Relaxed point defects in Ga2O3 (C2/m)

Each is one defect in a periodic cell, named by the atoms that it adds and removes. Nearby atoms may have rearranged, and its site needn't be the most stable one. Unless it was free, the lattice is the bulk crystal's, which may come from another functional.

Zr in place of one Ga atom (Ga31O48Zr, charge -1), loosely relaxed in r2SCAN:
80
Lattice="7.5162 1.5195 -5.6376 -6.1277 7.5977 -0.0024 4.7393 7.5977 5.6424" pbc="T T T"
Ga 5.353 5.972 -4.671
Ga 5.331 3.019 -4.563
O 7.231 3.07 -4.27
O 1.092 7.548 -4.275
Ga 2.121 6.044 -3.997
Ga 1.995 9.105 -3.984
O 4.82 7.306 -3.453
O 5.012 1.489 -3.422
O 4.99 4.525 -3.436
O 2.59 3.042 -2.245
O 2.53 6.077 -2.214
O 8.775 7.589 -2.184
O 2.506 9.117 -2.224
O 2.53 12.182 -2.199
Ga 5.481 4.658 -1.682
Ga 5.432 7.823 -1.701
Ga 5.409 10.415 -1.714
Ga -0.703 6.073 -1.649
Ga -0.695 9.148 -1.638
O 0.291 4.547 -1.4
O 6.416 6.209 -1.387
O 0.294 10.683 -1.369
O 6.395 12.032 -1.436
O 0.277 7.603 -1.331
Ga 2.213 1.533 -1.091
Ga 2.197 4.554 -1.087
Ga 2.203 7.598 -1.052
Ga 2.208 10.651 -1.054
Ga 8.318 6.096 -1.023
O 6.637 9.121 -0.969
Ga 8.467 9.121 -1.039
O 4.115 4.609 -0.391
O -2.042 9.153 -0.354
O 4.117 13.634 -0.37
O -2.04 6.041 -0.347
O 4.09 7.619 -0.347
O 10.282 9.1 -0.333
O 4.085 10.632 -0.348
O 2.013 3.093 0.272
O 2.045 6.089 0.328
O 2.03 9.125 0.335
O 2.029 12.165 0.341
O 8.13 13.618 0.288
O 8.242 7.529 0.42
O -4.171 7.58 0.358
O 8.244 10.679 0.398
Ga 3.942 6.137 1.015
Ga 3.929 9.127 1.026
Ga -2.186 10.758 0.955
Ga 3.938 12.139 1.014
Ga 3.943 15.142 1.067
Zr -2.282 7.604 1.347
O -0.251 4.57 1.373
O 5.846 6.094 1.372
O -0.281 10.636 1.367
O 5.845 12.133 1.354
O -0.224 7.598 1.468
O 5.806 9.105 1.523
Ga 6.846 10.617 1.614
Ga 0.76 3.047 1.65
Ga 0.796 6.05 1.691
Ga 6.861 7.602 1.653
Ga 0.772 9.155 1.687
Ga 0.708 12.165 1.653
O 3.568 4.63 2.167
O 3.532 7.618 2.207
O -2.734 9.42 2.166
O 3.535 10.634 2.192
O 3.594 13.632 2.216
O 1.261 9.131 3.442
O 1.175 12.134 3.421
O 1.194 15.177 3.447
Ga 4.046 10.619 3.949
Ga -2.08 12.063 3.937
Ga 4.074 7.563 3.959
O -1.09 13.618 4.234
O 5.044 9.101 4.266
Ga 0.776 10.612 4.591
Ga 0.815 13.645 4.581
O 2.73 10.622 5.269

Zr in place of one Ga atom (Ga31O48Zr, charge +1), relaxed in HSE06:
80
Lattice="7.5162 1.5195 -5.6376 -6.1277 7.5977 -0.0024 4.7393 7.5977 5.6424" pbc="T T T"
O 3.435 6.089 -5.278
Ga 5.292 3.016 -4.604
Ga 5.326 5.999 -4.607
O 7.199 3.05 -4.278
O 1.067 7.572 -4.271
Ga 8.214 4.551 -3.981
Ga 2.082 6.069 -3.991
Ga 1.997 9.109 -3.983
O 4.954 1.503 -3.447
O 4.957 4.526 -3.437
O 4.967 7.494 -3.363
O 2.548 3.048 -2.213
O 2.54 6.083 -2.217
O 8.69 7.584 -2.186
O 2.562 9.108 -2.235
O 2.552 12.143 -2.214
Ga 5.439 4.536 -1.672
Ga -0.687 6.066 -1.69
Ga -0.697 9.115 -1.689
Ga 5.453 7.555 -1.574
Ga 5.449 10.677 -1.577
O 6.413 9.117 -1.457
O 0.292 4.554 -1.374
O 6.436 6.044 -1.357
O 0.278 7.594 -1.363
O 0.299 10.619 -1.386
O 6.43 12.19 -1.357
Ga 2.174 1.545 -1.071
Ga 2.205 4.568 -1.064
Ga 2.199 7.597 -1.065
Ga 2.207 10.63 -1.063
Ga 8.338 6.057 -1.04
Ga 8.331 9.113 -1.048
O 4.103 4.567 -0.369
O -2.034 6.049 -0.384
O -2.037 9.145 -0.383
O 10.215 9.115 -0.358
O 4.086 13.665 -0.36
O 4.09 7.599 -0.343
O 4.091 10.635 -0.343
O 2.057 6.07 0.34
O 2.056 9.122 0.332
O 8.147 10.631 0.349
O 2.044 3.032 0.36
O -4.161 7.596 0.357
O 8.148 7.599 0.353
O 2.034 12.145 0.353
Ga 3.937 6.104 1.049
Ga -2.193 10.717 1.025
Ga 3.905 15.179 1.034
Zr -2.191 7.595 1.134
Ga 3.933 9.123 1.056
Ga 3.913 12.152 1.056
O -0.282 4.565 1.377
O 5.84 6.09 1.381
O -0.174 7.596 1.392
O 5.844 9.115 1.353
O -0.287 10.629 1.372
O 5.826 12.151 1.374
Ga 0.696 12.163 1.648
Ga 0.787 6.036 1.677
Ga 6.838 7.603 1.677
Ga 0.784 9.158 1.67
Ga 6.823 10.639 1.66
O 3.571 4.593 2.203
O 3.556 7.611 2.207
O 3.558 10.633 2.208
O 3.551 13.669 2.2
O -2.55 9.219 2.27
O 1.17 9.123 3.446
O 1.156 12.152 3.422
O 1.157 15.201 3.453
Ga 4.029 7.605 3.976
Ga 4.035 10.641 3.973
Ga -2.101 12.171 3.975
O 5.02 9.123 4.255
O -1.11 13.684 4.261
Ga 0.816 10.642 4.588
Ga 0.787 13.655 4.562
O 2.7 10.632 5.277

Zr in place of one Ga atom (Ga31O48Zr, atomic moments summing to 0.7 μB), relaxed in HSE06:
80
Lattice="7.5162 1.5195 -5.6376 -6.1277 7.5977 -0.0024 4.7393 7.5977 5.6424" pbc="T T T"
O 3.443 6.088 -5.283
Ga 5.302 3.013 -4.601
Ga 5.331 5.995 -4.603
O 7.208 3.046 -4.277
O 1.076 7.573 -4.27
Ga 8.226 4.547 -3.981
Ga 2.096 6.069 -3.989
Ga 2.01 9.107 -3.978
O 4.961 1.502 -3.442
O 4.965 4.522 -3.434
O 4.964 7.489 -3.362
O 2.562 3.05 -2.213
O 2.555 6.084 -2.214
O 8.702 7.582 -2.188
O 2.576 9.109 -2.23
O 2.563 12.141 -2.211
Ga 5.447 4.536 -1.669
Ga -0.681 6.067 -1.685
Ga -0.69 9.114 -1.684
Ga 5.46 7.555 -1.572
Ga 5.455 10.675 -1.575
O 6.422 9.116 -1.461
O 0.302 4.555 -1.374
O 6.446 6.045 -1.355
O 0.292 7.594 -1.37
O 0.309 10.618 -1.384
O 6.441 12.186 -1.355
Ga 2.185 1.548 -1.072
Ga 2.215 4.57 -1.064
Ga 2.211 7.597 -1.062
Ga 2.218 10.629 -1.06
Ga 8.35 6.056 -1.042
Ga 8.344 9.111 -1.049
O 4.113 4.566 -0.362
O -2.026 6.05 -0.376
O -2.028 9.143 -0.374
O 10.228 9.114 -0.352
O 4.096 13.666 -0.356
O 4.103 7.597 -0.337
O 4.103 10.635 -0.338
O 2.064 6.068 0.34
O 2.063 9.122 0.333
O 8.158 10.63 0.345
O 2.052 3.032 0.356
O -4.152 7.598 0.355
O 8.159 7.6 0.351
O 2.045 12.146 0.352
Ga -2.185 10.721 1.029
Ga 3.914 15.179 1.037
Ga 3.945 6.104 1.053
Zr -2.191 7.594 1.147
Ga 3.941 9.123 1.058
Ga 3.921 12.153 1.059
O -0.278 4.559 1.378
O 5.848 6.091 1.383
O -0.173 7.594 1.389
O 5.852 9.117 1.35
O -0.28 10.632 1.372
O 5.834 12.153 1.378
Ga 0.709 12.164 1.648
Ga 0.791 6.034 1.676
Ga 6.849 7.605 1.678
Ga 0.788 9.157 1.67
Ga 6.836 10.64 1.661
O 3.581 4.595 2.206
O 3.566 7.612 2.209
O 3.569 10.632 2.21
O 3.557 13.669 2.203
O -2.553 9.224 2.27
O 1.183 9.121 3.443
O 1.172 12.15 3.422
O 1.171 15.202 3.455
Ga 4.039 7.605 3.979
Ga 4.044 10.641 3.976
Ga -2.09 12.171 3.978
O 5.033 9.124 4.254
O -1.097 13.684 4.263
Ga 0.828 10.639 4.585
Ga 0.799 13.652 4.559
O 2.709 10.631 5.282

Zr in place of one Ga atom (Ga31O48Zr, charge -1), loosely relaxed in HSE06:
80
Lattice="7.5162 1.5195 -5.6376 -6.1277 7.5977 -0.0024 4.7393 7.5977 5.6424" pbc="T T T"
Ga 5.36 5.971 -4.672
Ga 5.336 3.026 -4.565
O 7.237 3.07 -4.275
O 1.096 7.55 -4.276
Ga 2.119 6.046 -3.998
Ga 1.988 9.107 -3.985
O 4.837 7.301 -3.465
O 5.031 1.494 -3.424
O 5.006 4.527 -3.436
O 2.572 3.045 -2.242
O 2.508 6.078 -2.215
O 8.767 7.592 -2.187
O 2.477 9.118 -2.224
O 2.506 12.184 -2.199
Ga 5.482 4.665 -1.684
Ga -0.702 6.074 -1.65
Ga 5.424 7.823 -1.701
Ga 5.405 10.41 -1.716
Ga -0.69 9.153 -1.64
O 0.285 4.548 -1.397
O 6.415 6.209 -1.388
O 0.287 10.689 -1.367
O 6.39 12.032 -1.437
O 0.27 7.606 -1.333
Ga 2.212 1.538 -1.089
Ga 2.193 4.56 -1.086
Ga 2.199 7.598 -1.052
Ga 2.204 10.653 -1.053
Ga 8.314 6.102 -1.024
O 6.643 9.118 -0.978
Ga 8.46 9.118 -1.034
O 4.117 4.607 -0.399
O -2.044 6.037 -0.363
O -2.041 9.158 -0.366
O 4.119 13.635 -0.37
O 4.083 7.615 -0.344
O 10.281 9.101 -0.338
O 4.08 10.629 -0.348
O 2.011 3.094 0.279
O 2.043 6.093 0.34
O 2.03 9.124 0.343
O 2.031 12.167 0.349
O 8.128 13.615 0.295
O 8.243 7.528 0.433
O -4.177 7.577 0.36
O 8.245 10.68 0.411
Ga 3.951 6.131 1.017
Ga 3.936 9.124 1.03
Ga -2.179 10.761 0.956
Ga 3.948 12.138 1.017
Ga 3.946 15.141 1.07
Zr -2.279 7.602 1.333
O -0.243 4.572 1.37
O 5.855 6.089 1.374
O -0.269 10.637 1.366
O 5.856 12.132 1.359
O -0.221 7.603 1.467
O 5.817 9.102 1.514
Ga 0.754 3.049 1.65
Ga 6.845 10.613 1.618
Ga 0.787 6.056 1.691
Ga 6.856 7.601 1.654
Ga 0.771 9.155 1.687
Ga 0.711 12.165 1.654
O 3.588 4.629 2.17
O 3.554 7.613 2.209
O -2.716 9.427 2.155
O 3.56 10.633 2.194
O 3.609 13.633 2.217
O 1.25 9.127 3.441
O 1.16 12.125 3.421
O 1.17 15.176 3.451
Ga -2.081 12.06 3.942
Ga 4.077 7.56 3.961
Ga 4.052 10.616 3.95
O -1.098 13.616 4.239
O 5.04 9.097 4.272
Ga 0.768 10.604 4.591
Ga 0.809 13.635 4.578
O 2.732 10.625 5.258

As in place of one Ga atom (AsGa31O48, charge +2), loosely relaxed in r2SCAN:
80
Lattice="7.5162 1.5195 -5.6376 -6.1277 7.5977 -0.0024 4.7393 7.5977 5.6424" pbc="T T T"
O 3.434 6.086 -5.304
Ga 5.228 3.034 -4.612
Ga 5.328 6.074 -4.601
O 7.305 2.946 -4.224
O 1.174 7.703 -4.23
Ga 2.15 6.053 -3.973
As 2.092 9.121 -3.961
O 4.979 1.53 -3.429
O 4.997 4.54 -3.449
O 4.96 7.595 -3.443
O 2.568 9.122 -2.329
O 2.572 3.068 -2.237
O 2.566 6.095 -2.204
O 8.706 7.592 -2.185
O 2.563 12.153 -2.191
Ga 5.428 4.551 -1.66
Ga 5.432 7.589 -1.66
Ga 5.433 10.643 -1.667
Ga -0.696 6.089 -1.647
Ga -0.719 9.115 -1.639
O 0.29 4.562 -1.375
O 6.421 6.07 -1.366
O 0.318 7.612 -1.396
O 6.419 9.117 -1.39
O 0.314 10.623 -1.404
O 6.427 12.162 -1.392
Ga 2.196 1.575 -1.109
Ga 2.201 4.561 -1.052
Ga 8.316 9.119 -1.06
Ga 8.321 6.092 -1.027
Ga 2.188 7.543 -0.983
Ga 2.188 10.701 -0.981
O 4.088 4.546 -0.359
O -2.067 6.115 -0.354
O 4.073 7.611 -0.376
O -2.081 9.075 -0.354
O 4.078 10.638 -0.375
O 10.221 9.12 -0.33
O 4.094 13.712 -0.327
O 2.034 3.017 0.335
O 2.036 9.125 0.285
O 8.131 10.639 0.333
O 2.038 6.056 0.359
O 8.126 7.61 0.366
O 2.039 12.182 0.37
O -4.186 7.593 0.493
Ga 3.928 9.121 1.032
Ga -2.202 10.632 1.045
Ga 3.841 15.216 1.039
Ga 3.921 6.067 1.052
Ga -2.13 7.591 1.072
Ga 3.924 12.18 1.06
O -0.291 10.619 1.339
O -0.282 4.546 1.371
O 5.815 6.076 1.398
O -0.247 7.591 1.353
O 5.819 9.122 1.385
O 5.834 12.193 1.357
Ga 6.798 10.649 1.64
Ga 0.765 3.079 1.679
Ga 0.721 6.066 1.685
Ga 6.8 7.599 1.683
Ga 0.731 9.119 1.651
Ga 0.679 12.149 1.65
O 3.545 4.545 2.206
O 3.55 7.602 2.192
O -2.574 9.103 2.193
O 3.57 10.642 2.189
O 3.606 13.718 2.211
O 1.201 9.109 3.422
O 1.206 12.128 3.409
O 1.132 15.195 3.477
Ga 4.026 7.597 3.963
Ga 4.032 10.637 3.967
Ga -2.104 12.156 3.977
O 5.024 9.115 4.307
O -1.1 13.675 4.304
Ga 0.818 13.615 4.531
Ga 0.817 10.62 4.569
O 2.712 10.616 5.299

As in place of one Ga atom (AsGa31O48), loosely relaxed in r2SCAN:
80
Lattice="7.5162 1.5195 -5.6376 -6.1277 7.5977 -0.0024 4.7393 7.5977 5.6424" pbc="T T T"
O 3.405 6.067 -5.29
Ga 5.3 3.034 -4.606
Ga 5.312 6.047 -4.626
O 7.202 3.053 -4.27
O 1.068 7.585 -4.263
Ga 8.212 4.562 -3.981
Ga 2.077 6.074 -3.989
Ga 2.042 9.115 -3.993
O 4.949 1.516 -3.456
O 4.942 4.556 -3.445
O 4.935 7.554 -3.404
O 2.54 3.057 -2.229
O 2.544 6.09 -2.216
O 8.726 7.58 -2.182
O 2.553 9.111 -2.226
O 2.579 12.154 -2.215
Ga 5.43 4.553 -1.677
Ga -0.702 6.062 -1.691
Ga -0.7 9.136 -1.692
Ga 5.437 7.58 -1.628
Ga 5.439 10.642 -1.63
O 0.304 4.552 -1.392
O 6.437 6.066 -1.376
O 6.429 9.111 -1.393
O 0.316 10.643 -1.401
O 6.424 12.161 -1.376
O 0.262 7.599 -1.345
Ga 2.197 1.537 -1.067
Ga 2.205 4.565 -1.065
Ga 2.189 7.6 -1.055
Ga 8.341 9.115 -1.052
Ga 2.213 10.635 -1.064
Ga 8.339 6.067 -1.041
O 4.097 4.591 -0.372
O -2.058 5.904 -0.446
O 4.086 7.604 -0.356
O 10.223 9.114 -0.357
O -2.054 9.292 -0.444
O 4.091 10.632 -0.354
O 4.092 13.665 -0.359
O 2.023 3.053 0.347
O 2.046 6.075 0.335
O -4.193 7.6 0.302
O 8.161 7.598 0.348
O 2.048 9.127 0.333
O 8.153 10.631 0.347
O 2.032 12.152 0.343
Ga 3.929 6.092 1.033
Ga 3.927 9.118 1.043
Ga -2.202 10.674 1.006
Ga 3.911 12.152 1.041
Ga 3.915 15.19 1.03
As -2.172 7.599 1.076
O -0.296 4.57 1.384
O 5.834 6.092 1.364
O 5.832 9.112 1.359
O -0.295 10.629 1.361
O 5.815 12.155 1.36
O -0.181 7.601 1.479
Ga 6.815 10.641 1.648
Ga 0.688 12.16 1.641
Ga 0.765 6.05 1.681
Ga 6.843 7.603 1.668
Ga 0.766 9.153 1.68
O 3.563 4.568 2.187
O 3.551 7.6 2.197
O -2.578 9.161 2.232
O 3.548 10.634 2.198
O 3.548 13.674 2.185
O 1.138 12.142 3.412
O 1.191 15.198 3.434
O 1.201 9.13 3.455
Ga 4.036 7.598 3.971
Ga 4.031 10.64 3.972
Ga -2.1 12.153 3.962
O 5.03 9.122 4.238
O -1.102 13.67 4.243
Ga 0.813 10.642 4.594
Ga 0.807 13.664 4.574
O 2.701 10.614 5.283

As in place of one Ga atom (AsGa31O48, charge +1, atomic moments summing to 0.9 μB), loosely relaxed in r2SCAN:
80
Lattice="7.5162 1.5195 -5.6376 -6.1277 7.5977 -0.0024 4.7393 7.5977 5.6424" pbc="T T T"
O 3.431 6.078 -5.299
Ga 5.275 3.028 -4.6
Ga 5.32 6.072 -4.605
O 7.29 2.934 -4.216
O 1.185 7.737 -4.219
Ga 8.262 4.559 -3.959
Ga 2.139 6.101 -3.962
As 2.246 9.141 -3.907
O 4.925 7.604 -3.453
O 4.973 1.527 -3.429
O 4.984 4.546 -3.444
O 2.574 3.062 -2.231
O 2.556 6.1 -2.184
O 8.699 7.598 -2.194
O 2.557 12.153 -2.183
O 2.448 9.123 -2.109
Ga 5.414 4.571 -1.658
Ga -0.686 6.077 -1.659
Ga 5.404 7.602 -1.668
Ga -0.687 9.125 -1.654
Ga 5.406 10.633 -1.675
O 0.3 4.554 -1.371
O 6.413 6.091 -1.376
O 0.294 7.599 -1.356
O 6.41 9.118 -1.389
O 0.29 10.656 -1.363
O 6.418 12.144 -1.391
Ga 2.221 1.535 -1.126
Ga 2.202 4.556 -1.046
Ga 8.325 6.093 -1.037
Ga 2.172 7.56 -0.951
Ga 8.318 9.117 -1.048
Ga 2.172 10.691 -0.953
O 4.079 4.562 -0.353
O -2.033 6.068 -0.366
O -2.041 9.114 -0.369
O 4.08 10.651 -0.351
O 4.075 7.608 -0.349
O 10.227 9.121 -0.339
O 4.102 13.708 -0.338
O -4.083 7.586 0.227
O 2.033 3.019 0.336
O 8.153 7.608 0.347
O 8.15 10.634 0.349
O 2.027 6.062 0.375
O 2.028 9.129 0.385
O 2.039 12.189 0.379
Ga -2.173 7.591 1.012
Ga -2.212 10.63 1.036
Ga 3.894 15.225 1.035
Ga 3.916 6.072 1.061
Ga 3.921 9.127 1.059
Ga 3.94 12.183 1.055
O -0.29 4.529 1.382
O 5.816 6.071 1.379
O -0.29 7.585 1.376
O 5.823 9.133 1.37
O -0.308 10.625 1.371
O 5.85 12.208 1.365
Ga 6.804 7.601 1.634
Ga 6.809 10.659 1.645
Ga 0.693 6.06 1.682
Ga 0.69 9.112 1.686
Ga 0.679 12.149 1.66
O 3.544 4.543 2.205
O 3.566 7.598 2.209
O -2.602 9.092 2.183
O 3.584 10.659 2.204
O 3.627 13.718 2.2
O 1.186 9.111 3.446
O 1.196 12.126 3.42
O 1.19 15.186 3.391
Ga 4.044 7.589 3.979
Ga 4.042 10.632 3.98
Ga -2.097 12.146 3.972
O 5.038 9.112 4.28
O -1.091 13.66 4.276
Ga 0.831 13.645 4.524
Ga 0.808 10.623 4.595
O 2.716 10.61 5.301

As in place of one Ga atom (AsGa31O48, charge +2), loosely relaxed in HSE06:
80
Lattice="7.5162 1.5195 -5.6376 -6.1277 7.5977 -0.0024 4.7393 7.5977 5.6424" pbc="T T T"
O 3.459 6.124 -5.281
Ga 5.305 3.025 -4.597
Ga 5.318 6.021 -4.609
O 7.223 3.027 -4.276
O 1.102 7.604 -4.273
Ga 8.205 4.549 -3.981
Ga 2.091 6.083 -3.988
Ga 2.062 9.116 -3.932
O 5.038 7.728 -3.496
O 4.952 1.509 -3.429
O 4.956 4.559 -3.439
O 2.573 3.04 -2.198
O 2.577 6.09 -2.216
O 8.649 7.602 -2.22
O 2.566 9.125 -2.187
O 2.55 12.147 -2.216
Ga 5.417 4.553 -1.664
Ga -0.649 6.09 -1.686
Ga -0.663 9.095 -1.685
Ga 5.444 7.615 -1.627
Ga 5.438 10.618 -1.624
O 0.292 4.56 -1.358
O 6.4 6.081 -1.421
O 0.32 7.596 -1.364
O 6.432 9.117 -1.378
O 0.268 10.628 -1.36
O 6.408 12.148 -1.414
Ga 2.164 1.547 -1.082
Ga 2.21 4.576 -1.062
Ga 8.32 6.074 -1.052
Ga 2.224 7.6 -1.04
Ga 8.336 9.108 -1.037
Ga 2.192 10.643 -1.035
O 4.083 4.546 -0.354
O 4.096 7.598 -0.36
O 10.21 9.116 -0.355
O 4.088 10.632 -0.364
O 4.079 13.676 -0.355
O -2.006 6.218 -0.304
O -2.01 8.968 -0.3
O 2.064 2.991 0.371
O 2.025 6.081 0.363
O 8.152 7.591 0.359
O 2.021 9.104 0.369
O 8.163 10.65 0.351
O 2.026 12.15 0.35
O -3.978 7.594 0.467
As -2.192 7.595 1
Ga -2.205 10.689 1.045
Ga 3.924 12.159 1.048
Ga 3.917 15.189 1.037
Ga 3.925 6.089 1.065
Ga 3.928 9.122 1.062
O -0.389 7.591 1.327
O -0.31 4.55 1.352
O 5.834 6.077 1.382
O 5.842 9.122 1.388
O -0.32 10.636 1.373
O 5.846 12.164 1.368
Ga 0.695 6.05 1.654
Ga 6.824 7.598 1.672
Ga 0.692 9.135 1.651
Ga 6.832 10.642 1.661
Ga 0.696 12.156 1.653
O -2.48 8.979 2.145
O 3.558 4.555 2.216
O 3.579 7.601 2.208
O 3.58 10.642 2.202
O 3.569 13.678 2.214
O 1.138 9.096 3.413
O 1.176 12.149 3.433
O 1.125 15.193 3.474
Ga 4.025 7.597 3.98
Ga 4.04 10.639 3.969
Ga -2.105 12.156 3.989
O 5.019 9.114 4.293
O -1.11 13.676 4.288
Ga 0.809 10.614 4.573
Ga 0.776 13.642 4.551
O 2.698 10.651 5.267

As in place of one Ga atom (AsGa31O48, charge +1, atomic moments summing to 0.9 μB), loosely relaxed in HSE06:
80
Lattice="7.5162 1.5195 -5.6376 -6.1277 7.5977 -0.0024 4.7393 7.5977 5.6424" pbc="T T T"
O 3.428 6.088 -5.284
Ga 5.299 3.035 -4.608
Ga 5.323 6.039 -4.636
O 7.209 3.044 -4.278
O 1.081 7.594 -4.27
Ga 8.206 4.557 -3.985
Ga 2.078 6.076 -3.994
Ga 2.041 9.118 -3.968
O 4.96 1.515 -3.451
O 4.957 4.569 -3.451
O 4.997 7.657 -3.448
O 2.55 3.052 -2.217
O 2.55 6.094 -2.222
O 8.682 7.593 -2.204
O 2.548 9.115 -2.213
O 2.562 12.15 -2.221
Ga 5.426 4.558 -1.68
Ga -0.683 6.071 -1.693
Ga -0.688 9.123 -1.694
Ga 5.443 7.599 -1.621
Ga 5.44 10.634 -1.623
O 0.297 4.555 -1.383
O 6.421 6.077 -1.402
O 0.273 7.599 -1.355
O 6.427 9.117 -1.389
O 0.291 10.642 -1.391
O 6.414 12.157 -1.403
Ga 2.185 1.546 -1.074
Ga 2.204 4.573 -1.065
Ga 2.194 7.6 -1.053
Ga 2.198 10.639 -1.056
Ga 8.334 6.071 -1.049
Ga 8.339 9.113 -1.045
O 4.094 4.574 -0.373
O -2.036 6.031 -0.387
O 4.087 7.603 -0.365
O 10.219 9.116 -0.363
O -2.036 9.162 -0.385
O 4.087 10.632 -0.365
O 4.091 13.67 -0.369
O 2.033 6.081 0.349
O 2.031 9.115 0.349
O 8.153 10.64 0.349
O 2.027 12.151 0.343
O 2.038 3.033 0.36
O -4.086 7.597 0.39
O 8.151 7.596 0.354
Ga 3.928 6.09 1.042
Ga 3.926 9.12 1.049
Ga -2.198 10.679 1.004
Ga 3.917 12.158 1.04
Ga 3.913 15.188 1.026
As -2.197 7.596 1.055
O -0.297 4.565 1.369
O 5.836 6.082 1.369
O -0.294 7.597 1.414
O 5.837 9.116 1.372
O -0.303 10.63 1.364
O 5.829 12.157 1.359
Ga 0.692 12.157 1.644
Ga 0.73 6.056 1.666
Ga 6.831 7.6 1.67
Ga 0.727 9.14 1.663
Ga 6.821 10.641 1.653
O 3.574 4.555 2.191
O 3.569 7.6 2.198
O -2.519 9.056 2.188
O 3.569 10.638 2.196
O 3.564 13.676 2.194
O 1.161 9.113 3.431
O 1.151 12.143 3.419
O 1.152 15.197 3.453
Ga 4.032 7.598 3.969
Ga 4.04 10.638 3.964
Ga -2.098 12.159 3.966
O 5.026 9.116 4.264
O -1.105 13.676 4.264
Ga 0.809 10.629 4.582
Ga 0.796 13.651 4.561
O 2.702 10.632 5.265

As in place of one Ga atom (AsGa31O48), loosely relaxed in HSE06:
80
Lattice="7.5162 1.5195 -5.6376 -6.1277 7.5977 -0.0024 4.7393 7.5977 5.6424" pbc="T T T"
O 3.402 6.054 -5.269
Ga 5.33 6.049 -4.656
Ga 5.301 3.041 -4.606
O 7.202 3.056 -4.269
O 1.068 7.583 -4.271
Ga 8.202 4.562 -3.984
Ga 2.058 6.067 -3.993
Ga 2.03 9.117 -4.002
O 4.985 1.523 -3.457
O 4.974 4.58 -3.45
O 5.008 7.64 -3.416
O 2.49 3.064 -2.233
O 2.508 6.098 -2.216
O 8.714 7.573 -2.174
O 2.512 9.106 -2.227
O 2.562 12.15 -2.219
Ga 5.437 4.568 -1.681
Ga -0.705 6.057 -1.683
Ga -0.699 9.151 -1.686
Ga 5.453 7.596 -1.609
Ga 5.448 10.63 -1.616
O 0.298 4.552 -1.384
O 6.436 6.079 -1.38
O 6.437 9.114 -1.355
O 0.312 10.659 -1.398
O 6.412 12.151 -1.379
O 0.231 7.603 -1.32
Ga 2.195 1.536 -1.061
Ga 2.194 4.566 -1.065
Ga 2.17 7.603 -1.056
Ga 2.204 10.634 -1.071
Ga 8.344 6.061 -1.041
Ga 8.352 9.114 -1.047
O -2.076 5.825 -0.485
O -2.068 9.372 -0.488
O 4.094 4.614 -0.392
O 4.084 7.608 -0.37
O 10.225 9.112 -0.366
O 4.085 10.625 -0.368
O 4.095 13.66 -0.374
O -4.192 7.596 0.317
O 2.043 9.124 0.347
O 2.023 3.063 0.37
O 2.043 6.082 0.351
O 8.165 7.598 0.366
O 8.154 10.629 0.364
O 2.031 12.155 0.351
Ga 3.931 6.091 1.028
Ga 3.923 9.114 1.046
Ga -2.189 10.67 0.969
Ga 3.911 12.156 1.042
Ga 3.916 15.189 1.035
As -2.14 7.597 1.106
O 5.837 6.091 1.35
O -0.288 10.621 1.347
O 5.814 12.149 1.344
O -0.286 4.576 1.384
O 5.83 9.108 1.359
O -0.185 7.598 1.528
Ga 6.805 10.637 1.644
Ga 0.675 12.156 1.634
Ga 0.765 6.051 1.691
Ga 6.832 7.6 1.667
Ga 0.759 9.149 1.686
O 3.603 4.548 2.176
O 3.577 7.597 2.201
O -2.509 9.074 2.217
O 3.571 10.635 2.196
O 3.581 13.673 2.187
O 1.087 12.134 3.407
O 1.167 15.198 3.435
O 1.179 9.132 3.461
Ga 4.049 7.597 3.976
Ga 4.04 10.638 3.97
Ga -2.091 12.148 3.955
O -1.109 13.665 4.246
O 5.025 9.121 4.251
Ga 0.807 10.643 4.596
Ga 0.803 13.663 4.575
O 2.702 10.599 5.269

V in place of one Ga atom (Ga31O48V, charge +2), loosely relaxed in r2SCAN:
80
Lattice="7.5162 1.5195 -5.6376 -6.1277 7.5977 -0.0024 4.7393 7.5977 5.6424" pbc="T T T"
O 3.434 6.089 -5.301
Ga 5.22 3.04 -4.614
Ga 5.328 6.076 -4.6
O 7.288 2.973 -4.229
O 1.159 7.677 -4.233
Ga 2.149 6.04 -3.973
V 2.078 9.123 -3.975
O 4.97 1.528 -3.436
O 4.987 4.544 -3.447
O 4.966 7.596 -3.444
O 2.566 9.12 -2.323
O 2.572 3.065 -2.234
O 2.563 6.096 -2.203
O 8.705 7.591 -2.186
O 2.564 12.15 -2.191
Ga 5.428 4.549 -1.659
Ga 5.435 7.588 -1.661
Ga 5.435 10.644 -1.667
Ga -0.69 6.087 -1.649
Ga -0.716 9.114 -1.65
O 0.293 4.56 -1.375
O 6.421 6.068 -1.364
O 0.324 7.613 -1.405
O 6.42 9.117 -1.388
O 0.318 10.622 -1.412
O 6.427 12.164 -1.39
Ga 2.202 1.57 -1.104
Ga 2.203 4.559 -1.051
Ga 8.316 9.119 -1.062
Ga 8.32 6.088 -1.03
Ga 2.191 7.545 -0.976
Ga 2.189 10.698 -0.974
O 4.088 4.547 -0.359
O -2.057 6.109 -0.357
O 4.075 7.611 -0.375
O -2.071 9.083 -0.359
O 4.079 10.635 -0.375
O 10.216 9.119 -0.331
O 4.091 13.707 -0.33
O 2.034 3.018 0.338
O 2.036 9.125 0.295
O 8.127 10.64 0.333
O 2.04 6.056 0.361
O 8.121 7.608 0.361
O 2.039 12.181 0.372
O -4.155 7.592 0.476
Ga 3.928 9.12 1.035
Ga -2.2 10.632 1.045
Ga 3.83 15.209 1.036
Ga 3.921 6.066 1.054
Ga -2.13 7.592 1.065
Ga 3.923 12.178 1.061
O -0.247 7.594 1.348
O -0.289 10.623 1.337
O -0.282 4.553 1.372
O 5.814 6.074 1.4
O 5.817 9.12 1.387
O 5.831 12.182 1.358
Ga 6.8 10.643 1.644
Ga 0.766 3.089 1.68
Ga 0.721 6.072 1.685
Ga 6.798 7.597 1.679
Ga 0.727 9.122 1.654
Ga 0.681 12.151 1.654
O 3.546 4.546 2.209
O 3.553 7.6 2.196
O -2.564 9.104 2.192
O 3.571 10.64 2.193
O 3.599 13.714 2.212
O 1.199 9.111 3.424
O 1.204 12.133 3.413
O 1.136 15.197 3.469
Ga 4.026 7.597 3.968
Ga 4.034 10.636 3.971
Ga -2.102 12.158 3.978
O 5.026 9.115 4.317
O -1.099 13.677 4.315
Ga 0.824 13.625 4.534
Ga 0.815 10.624 4.569
O 2.708 10.619 5.298
